Relaxed crystal structures

VRu3 (Pm-3m), relaxed in PBEsol:
{"group": "Pm-3m", "cell": {"a": 3.758}, "sites": [["V", "1a", 0, 0, 0], ["Ru", "3c", 0, 0.5, 0.5]]}

BeAl3 (Pm-3m), relaxed in PBEsol:
{"group": "Pm-3m", "cell": {"a": 3.862}, "sites": [["Be", "1a", 0, 0, 0], ["Al", "3c", 0, 0.5, 0.5]]}

MnBe3 (Pm-3m), relaxed in PBEsol:
{"group": "Pm-3m", "cell": {"a": 3.223}, "sites": [["Mn", "1a", 0, 0, 0], ["Be", "3c", 0, 0.5, 0.5]]}

TcBe3 (Pm-3m), relaxed in r2SCAN:
{"group": "Pm-3m", "cell": {"a": 3.372}, "sites": [["Tc", "1a", 0, 0, 0], ["Be", "3c", 0, 0.5, 0.5]]}

ReBe3 (Pm-3m), relaxed in PBEsol:
{"group": "Pm-3m", "cell": {"a": 3.363}, "sites": [["Re", "1a", 0, 0, 0], ["Be", "3c", 0, 0.5, 0.5]]}

PaSi3 (Pm-3m), relaxed in PBEsol:
{"group": "Pm-3m", "cell": {"a": 4.073}, "sites": [["Pa", "1a", 0, 0, 0], ["Si", "3c", 0, 0.5, 0.5]]}
